Relaxed point defects in GeCdIn2Li4S6Te2 (P2)

Each is one defect in a periodic cell, named by the atoms that it adds and removes. Nearby atoms may have rearranged, and its site needn't be the most stable one. Unless it was free, the lattice is the bulk crystal's, which may come from another functional.

One S vacancy (Cd4Ge4In8Li16S23Te8, charge +2), loosely relaxed in r2SCAN:
63
Lattice="11.5056 0 -0.0049 -0.127 0 11.7078 5.7528 -11.4906 -0.0025" pbc="T T T"
Cd 14.416 -8.734 0.015
Ge 5.715 -5.742 0.018
Ge 11.534 -5.703 0.044
Cd 8.625 -2.914 0.023
Ge 5.752 -0.068 0.041
Cd 8.587 -8.759 0.059
S 12.8 -10.267 1.335
S 4.443 -7.065 1.3
S 10.216 -7.06 1.254
S 7.027 -4.491 1.329
S 4.479 -1.382 1.332
S 10.207 -1.286 1.281
S 7.014 -10.28 1.378
S 12.798 -4.441 1.389
Li 11.693 -8.447 2.497
Li 8.466 -5.977 2.539
Li 14.267 -5.941 2.547
Li 5.884 -8.456 2.582
Li 11.71 -2.587 2.617
Li 2.706 -0.269 2.647
Li 5.945 -2.739 2.69
Li 8.458 -0.211 2.683
Te 9.935 -4.167 3.915
Te 10.082 -10.037 3.982
Te 15.799 -10.033 4.102
S 13.005 -7.26 4.134
Te 4.193 -4.245 4.097
S 7.103 -7.097 4.217
S 1.404 -1.403 4.426
S 7.146 -1.429 4.374
In 11.949 -5.389 5.194
In 8.144 -8.899 5.415
In 14.341 -8.524 5.846
In 5.646 -5.822 5.836
In 8.587 -2.76 5.885
In 2.848 -2.726 5.945
In 5.678 -0.11 5.878
In 11.39 -0.125 5.927
S 4.218 -7.155 7.359
S 4.297 -1.457 7.445
S 9.912 -1.383 7.44
Te 12.713 -9.855 7.611
Te 7.268 -4.437 7.595
Te 12.767 -4.339 7.572
Te 7.166 -9.981 7.695
Li 5.407 -8.421 9.046
Li 2.935 -5.94 9.027
Li 5.563 -2.818 9.042
Li 8.566 -0.099 9.048
Li 11.178 -2.661 9.054
Li 2.961 -0.26 9.074
Li 11.361 -8.621 9.53
Li 8.491 -5.788 9.515
S 15.859 -10.226 10.331
S 10.043 -10.308 10.446
S 4.339 -4.495 10.352
S 10.15 -4.433 10.407
S 1.17 -1.32 10.406
S 6.909 -1.328 10.408
S 6.853 -7.129 10.482
S 12.729 -6.996 10.472
Cd 2.767 -2.955 11.704
Ge 11.37 -0.003 11.683

One S vacancy (Cd4Ge4In8Li16S23Te8), loosely relaxed in r2SCAN:
63
Lattice="11.5056 0 -0.0049 -0.127 0 11.7078 5.7528 -11.4906 -0.0025" pbc="T T T"
Cd 14.435 -8.726 0.006
Ge 5.694 -5.75 0.014
Cd 8.619 -2.929 0.011
Ge 5.767 -0.075 0.018
Cd 8.611 -8.738 0.076
Ge 11.518 -5.734 0.056
S 7.008 -10.285 1.343
S 12.829 -10.287 1.303
S 4.438 -7.069 1.325
S 10.217 -7.072 1.311
S 6.999 -4.476 1.307
S 12.811 -4.454 1.349
S 4.484 -1.382 1.316
S 10.218 -1.304 1.258
Li 11.705 -8.55 2.626
Li 8.408 -5.893 2.637
Li 5.941 -8.465 2.661
Li 14.19 -5.943 2.657
Li 5.952 -2.729 2.724
Li 11.713 -2.635 2.657
Li 2.682 -0.256 2.662
Li 8.467 -0.211 2.708
Te 9.951 -10.029 4.016
Te 9.99 -4.174 3.96
Te 15.769 -9.985 4.101
Te 4.242 -4.285 4.088
S 12.87 -7.175 4.23
S 7.19 -7.171 4.277
S 1.399 -1.396 4.391
S 7.139 -1.405 4.383
In 11.096 -6.12 5.716
In 14.264 -8.451 5.803
In 8.978 -8.107 5.801
In 5.743 -5.861 5.803
In 8.718 -2.658 5.828
In 5.535 -0.147 5.824
In 5.871 -11.355 5.896
In 2.667 -2.933 5.874
S 4.238 -7.159 7.34
S 4.152 -1.568 7.372
S 10.085 -1.252 7.363
Te 12.611 -4.514 7.52
Te 12.704 -9.933 7.56
Te 7.448 -9.719 7.582
Te 7.315 -4.331 7.557
Li 5.489 -8.471 8.969
Li 2.888 -5.943 8.976
Li 5.515 -2.812 8.977
Li 11.21 -2.707 8.976
Li 2.92 -0.213 8.981
Li 8.615 -0.12 8.976
Li 11.349 -8.659 9.435
Li 8.466 -5.797 9.428
S 15.867 -10.224 10.301
S 4.321 -4.511 10.329
S 10.039 -10.32 10.441
S 10.121 -4.475 10.409
S 1.167 -1.323 10.363
S 6.909 -1.346 10.371
S 6.849 -7.126 10.484
S 12.693 -7.044 10.469
Cd 2.76 -2.95 11.671
Ge 11.374 -0.012 11.651

One S vacancy (Cd4Ge4In8Li16S23Te8, charge +1, atomic moments summing to 0.6 μB), relaxed in r2SCAN:
63
Lattice="11.5056 0 -0.0049 -0.127 0 11.7078 5.7528 -11.4906 -0.0025" pbc="T T T"
Ge 11.652 -5.612 0.022
Ge 11.413 -0.102 0.009
S 12.817 -10.202 1.298
S 4.497 -7.085 1.281
S 7.032 -4.485 1.286
S 12.956 -4.354 1.34
S 10.145 -1.4 1.301
S 4.48 -1.261 1.293
S 6.914 -10.339 1.383
Li 14.273 -5.916 2.639
Li 5.933 -2.689 2.631
Li 11.72 -2.686 2.649
Li 8.433 -0.206 2.647
Li 5.909 -8.469 2.691
Li 2.684 -0.235 2.673
Li 11.903 -8.68 2.916
Li 8.022 -5.725 3.027
Te 10.038 -4.316 3.991
Te 9.95 -10.004 4.071
Te 15.736 -10.025 4.074
Te 4.305 -4.264 4.089
S 12.95 -7.111 4.323
S 7.149 -1.421 4.31
S 1.385 -1.409 4.355
S 7.039 -7.243 4.46
In 2.824 -2.77 5.84
In 8.588 -2.78 5.797
In 5.702 -0.084 5.843
In 8.583 -8.51 5.919
In 14.33 -8.503 5.857
In 11.467 -5.81 5.856
In 11.436 -0.069 5.863
In 5.657 -5.802 5.957
S 9.972 -1.423 7.338
S 4.194 -7.16 7.418
S 10.018 -7.143 7.374
S 4.256 -1.434 7.355
Te 12.86 -9.985 7.632
Te 12.887 -4.24 7.633
Te 7.133 -10.015 7.69
Te 7.202 -4.259 7.655
Li 5.408 -8.451 9.028
Li 2.927 -5.922 9.04
Li 5.483 -2.708 9.007
Li 11.206 -2.669 9.004
Li 2.973 -0.237 9.004
Li 8.656 -0.211 8.991
Li 11.234 -8.376 9.055
Li 8.769 -5.939 9.058
S 15.836 -10.284 10.349
S 10.107 -10.193 10.331
S 4.38 -4.495 10.326
S 6.935 -7.058 10.364
S 12.722 -7.029 10.424
S 10.15 -4.449 10.364
S 1.152 -1.311 10.411
S 6.89 -1.289 10.387
Cd 7.993 -9.186 11.252
Cd 8.477 -2.961 11.634
Ge 11.387 -11.463 11.696
Cd 14.297 -8.69 11.662
Ge 5.616 -5.761 11.688
Cd 2.858 -2.879 11.655
